Relaxed surfaces of MgNi6Si4 (R-3m)

Miller indices refer to the conventional cell with roughly a = 4.9 Å, c = 18.5 Å. A slab's termination, or an adsorbate's site, needn't be the most stable one. Unless it was free, the lattice is the bulk crystal's, which may come from another functional.

A (01-12) slab (6 Mg, 36 Ni and 24 Si atoms), relaxed in r2SCAN with the first 24 atoms held:
66
Lattice="6.8707 0 0 0 9.7246 0 0 0 25.8501" pbc="T T F"
Mg 5.15 2.431 11.003
Mg 5.15 7.293 11.003
Ni 6.861 0 11.755
Ni 6.861 4.862 11.755
Si 0.631 2.431 12.056
Si 0.631 7.293 12.056
Ni 2.587 1.205 12.156
Ni 2.587 3.658 12.156
Ni 2.587 6.067 12.156
Ni 2.587 8.52 12.156
Si 4.604 0 12.297
Si 4.604 4.862 12.297
Si 3.976 2.431 13.554
Si 3.976 7.293 13.554
Ni 5.993 1.227 13.694
Ni 5.993 3.636 13.694
Ni 5.993 6.089 13.694
Ni 5.993 8.498 13.694
Si 1.079 0 13.794
Si 1.079 4.862 13.794
Ni 1.719 2.431 14.095
Ni 1.719 7.293 14.095
Mg 3.43 0 14.847
Mg 3.43 4.862 14.847
Mg 6.82 9.723 7.269
Ni 1.827 2.32 7.917
Ni 1.829 7.406 7.919
Si 2.488 0 8.104
Si 2.328 4.86 8.215
Si 6.418 2.521 8.332
Si 6.418 7.199 8.332
Ni 4.432 1.266 8.434
Ni 4.434 8.457 8.435
Ni 4.302 3.58 8.467
Ni 4.301 6.144 8.468
Si 5.829 4.861 9.481
Si 5.743 0.001 9.726
Ni 0.886 1.216 9.939
Si 2.845 2.405 9.895
Ni 0.932 3.66 9.882
Ni 0.933 6.059 9.879
Si 2.845 7.318 9.899
Ni 0.881 8.502 9.94
Ni 3.434 4.862 10.309
Ni 3.405 9.723 10.277
Ni 5.146 2.431 15.541
Ni 5.175 7.295 15.573
Ni 0.823 6.078 15.912
Ni 0.828 8.516 15.91
Ni 0.776 1.235 15.971
Ni 0.777 3.633 15.968
Si 5.735 4.889 15.955
Si 5.735 9.7 15.951
Si 2.837 7.292 16.125
Si 2.75 2.433 16.369
Ni 4.279 1.15 17.383
Ni 4.278 3.713 17.383
Ni 4.148 6.027 17.416
Ni 4.145 8.561 17.415
Si 2.162 0.094 17.518
Si 2.162 4.772 17.518
Si 6.252 2.433 17.635
Si 6.091 7.294 17.746
Ni 6.753 4.974 17.933
Ni 6.751 9.613 17.931
Mg 1.759 7.295 18.581

A (01-12) slab (3 Mg, 18 Ni and 12 Si atoms), relaxed in r2SCAN with the first 11 atoms held:
33
Lattice="4.8623 0 0 0 6.8707 0 0 0 25.0983" pbc="T T F"
Mg 2.431 5.15 11.003
Ni 0 6.861 11.755
Si 2.431 0.631 12.056
Ni 1.205 2.587 12.156
Ni 3.658 2.587 12.156
Si 0 4.604 12.297
Si 2.431 3.976 13.554
Ni 1.227 5.993 13.694
Ni 3.636 5.993 13.694
Si 0 1.079 13.794
Ni 2.431 1.719 14.095
Mg 0 6.864 7.178
Ni 2.431 1.768 7.845
Si 0 2.462 8.163
Si 2.431 6.429 8.317
Ni 1.256 4.437 8.433
Ni 3.606 4.437 8.433
Si 0 5.784 9.693
Si 2.431 2.879 9.785
Ni 1.212 0.939 9.923
Ni 3.65 0.939 9.923
Ni 0 3.429 10.29
Mg 0 3.354 14.95
Ni 2.431 5.107 15.547
Si 0 5.755 15.848
Ni 1.225 0.83 15.97
Ni 3.637 0.83 15.97
Si 2.431 2.78 16.37
Ni 1.143 4.294 17.407
Ni 3.719 4.294 17.407
Si 0 2.182 17.51
Si 2.431 6.261 17.623
Ni 0 6.683 17.866

A (02-21) slab (5 Mg, 30 Ni and 20 Si atoms), relaxed in r2SCAN with the first 15 atoms held:
55
Lattice="4.8623 0 0 -2.4312 12.6203 0 0 0 24.0779" pbc="T T F"
Si 2.431 2.092 10.233
Si 2.431 5.734 10.641
Si 2.431 12.025 11.345
Si 0 3.048 11.752
Ni 2.431 3.749 11.844
Ni -1.227 10.062 11.825
Ni 1.227 10.062 11.825
Mg 0 5.608 12.039
Ni 2.431 7.466 12.234
Ni 1.227 1.154 12.253
Ni 3.636 1.154 12.253
Si 0 8.168 12.325
Si 0 11.81 12.733
Si 2.431 5.481 13.437
Si 2.431 9.124 13.845
Si 0 12.555 7.235
Mg 2.431 6.166 7.522
Si 2.431 3.579 7.71
Ni 0 4.123 7.711
Ni -1.146 10.603 7.816
Ni 1.146 10.603 7.816
Ni 0 8.045 7.996
Ni 1.235 1.711 8.139
Ni 3.628 1.711 8.139
Si 2.431 8.693 8.122
Si 2.431 12.387 8.248
Si 0 5.985 9.069
Si 0 9.575 9.654
Ni 1.185 3.995 9.783
Ni 3.677 3.995 9.783
Ni 2.431 10.279 9.807
Mg 0 12.147 9.943
Ni 0 1.356 10.141
Ni -1.223 7.689 10.163
Ni 1.223 7.689 10.163
Ni 1.223 3.526 13.915
Ni 3.64 3.526 13.915
Ni 0 9.859 13.937
Mg 2.431 11.689 14.134
Ni 2.431 0.936 14.271
Ni -1.185 7.22 14.295
Ni 1.185 7.22 14.295
Si 0 1.641 14.424
Si 0 5.231 15.008
Si 0 11.449 15.83
Ni -1.235 9.504 15.939
Ni 1.235 9.504 15.939
Si 2.431 2.522 15.956
Ni 0 3.171 16.082
Ni 1.146 0.612 16.262
Ni 3.716 0.612 16.262
Ni 0 7.093 16.367
Si 2.431 7.637 16.368
Mg 2.431 5.049 16.555
Si 2.431 11.281 16.843

A (10-11) slab (6 Mg, 36 Ni and 24 Si atoms), relaxed in r2SCAN with the first 28 atoms held:
66
Lattice="6.8707 0 0 -3.4296 9.0955 0 0 0 26.6476" pbc="T T F"
Ni 4.284 3.578 10.849
Ni -0.867 8.126 10.849
Mg 1.721 1.948 11.269
Mg 3.441 6.496 11.269
Ni 6.028 0.319 11.69
Ni 0.878 4.866 11.69
Si -0.631 2.838 11.832
Si 1.09 7.386 11.832
Si 2.894 4.104 12.633
Si -2.256 8.651 12.633
Ni 3.431 0.013 12.922
Ni 4.284 2.267 12.922
Ni -1.719 4.561 12.922
Ni -0.867 6.814 12.922
Ni 0.01 1.284 13.726
Ni 0.878 3.579 13.726
Ni 1.73 5.832 13.726
Ni 2.599 8.126 13.726
Si 2.267 1.742 14.015
Si 3.988 6.289 14.015
Si -1.079 3.007 14.816
Si 0.642 7.555 14.816
Ni 4.284 0.979 14.958
Ni -0.867 5.527 14.958
Mg 3.441 3.897 15.378
Mg -1.709 8.445 15.378
Ni 0.878 2.267 15.799
Ni 2.599 6.815 15.799
Mg -3.262 9.025 7.211
Ni -1.061 2.934 7.765
Ni 0.623 7.583 7.795
Si 4.557 0.844 7.909
Si -0.529 5.441 7.921
Si 2.793 6.619 8.345
Si 1.138 2.271 8.367
Ni 2.432 0.377 8.728
Ni -1.852 7.186 8.744
Ni 3.411 2.56 8.875
Ni 4.318 4.891 8.85
Ni 6.048 1.657 9.72
Ni -0.026 3.886 9.664
Si 2.229 4.35 9.659
Ni 0.897 6.202 9.7
Ni 1.779 8.385 9.702
Si -2.876 8.899 9.91
Si 4.043 1.036 10.652
Si -1.108 5.634 10.67
Si 6.269 0.261 15.995
Si 1.119 4.759 15.978
Si 2.887 1.494 16.737
Ni 5.103 2.008 16.946
Ni -0.886 4.191 16.948
Ni 0.834 8.736 16.928
Si -2.217 6.043 16.989
Ni 0.037 6.507 16.983
Ni 2.564 5.502 17.798
Ni 3.472 7.833 17.773
Ni 1.009 0.921 17.92
Ni 1.863 3.207 17.904
Si 4.089 3.774 18.303
Si -1.127 8.122 18.28
Si 5.754 0.454 18.739
Si 0.54 4.952 18.727
Ni -0.612 2.81 18.852
Ni 1.072 7.459 18.883
Mg 3.273 1.368 19.437

A (10-14) slab (8 Mg, 48 Ni and 32 Si atoms), relaxed in r2SCAN with the first 34 atoms held:
88
Lattice="8.4171 0 0 0 9.7246 0 0 0 26.8689" pbc="T T F"
Si 3.767 0 11.323
Si 3.767 4.862 11.323
Ni 1.425 0 11.553
Ni 1.425 4.862 11.553
Si 7.537 0 11.716
Si 7.537 4.862 11.716
Si 0.89 2.431 12.015
Si 0.89 7.293 12.015
Ni 7.001 2.431 12.179
Ni 7.001 7.293 12.179
Si 4.659 2.431 12.408
Si 4.659 7.293 12.408
Ni 2.817 1.205 13.107
Ni 2.817 3.658 13.107
Ni 2.817 6.067 13.107
Ni 2.817 8.52 13.107
Mg 5.618 0 13.434
Mg 5.618 4.862 13.434
Ni 0.001 1.205 13.762
Ni 0.001 3.658 13.762
Ni 0.001 6.067 13.762
Ni 0.001 8.52 13.762
Si 6.576 2.431 14.461
Si 6.576 7.293 14.461
Ni 4.234 2.431 14.69
Ni 4.234 7.293 14.69
Si 1.928 2.431 14.853
Si 1.928 7.293 14.853
Si 3.698 0 15.153
Si 3.698 4.862 15.153
Ni 1.393 0 15.316
Ni 1.393 4.862 15.316
Si 7.468 0 15.546
Si 7.468 4.862 15.546
Mg 0.152 0 7.17
Ni 2.515 1.243 7.754
Ni 2.715 3.619 7.789
Ni 2.715 6.106 7.789
Ni 2.515 8.482 7.754
Si 0.692 2.583 7.991
Si 0.692 7.142 7.991
Si 4.585 2.296 8.118
Si 4.585 7.428 8.118
Ni 6.801 2.379 8.536
Ni 6.801 7.345 8.536
Si 6.57 0 8.933
Si 6.614 4.862 8.899
Ni 4.204 0 9.014
Ni 4.311 4.862 9.038
Si 1.592 4.862 9.187
Si 1.798 0 9.383
Ni 8.393 1.259 10.026
Ni 8.312 3.607 10.015
Ni 8.312 6.117 10.015
Ni 8.393 8.466 10.026
Mg 2.847 2.487 10.176
Mg 2.847 7.237 10.176
Ni 5.593 1.232 10.639
Ni 5.593 8.493 10.639
Ni 5.636 3.648 10.674
Ni 5.636 6.077 10.674
Ni 5.6 1.214 16.195
Ni 5.642 3.63 16.23
Ni 5.642 6.094 16.23
Ni 5.6 8.51 16.195
Mg 8.388 2.375 16.693
Mg 8.388 7.35 16.693
Ni 2.842 3.604 16.843
Ni 2.842 6.121 16.843
Ni 2.924 1.255 16.854
Ni 2.924 8.47 16.854
Si 1.02 4.862 17.486
Si 1.226 0 17.682
Ni 6.924 0 17.831
Si 4.665 4.862 17.936
Ni 7.031 4.862 17.855
Si 4.622 0 17.97
Ni 4.434 2.483 18.333
Ni 4.434 7.242 18.333
Si 6.65 2.566 18.751
Si 6.65 7.159 18.751
Si 2.126 2.28 18.878
Si 2.126 7.445 18.878
Ni 0.103 1.244 19.08
Ni 0.303 3.62 19.115
Ni 0.303 6.105 19.115
Ni 0.103 8.481 19.08
Mg 2.666 4.862 19.699
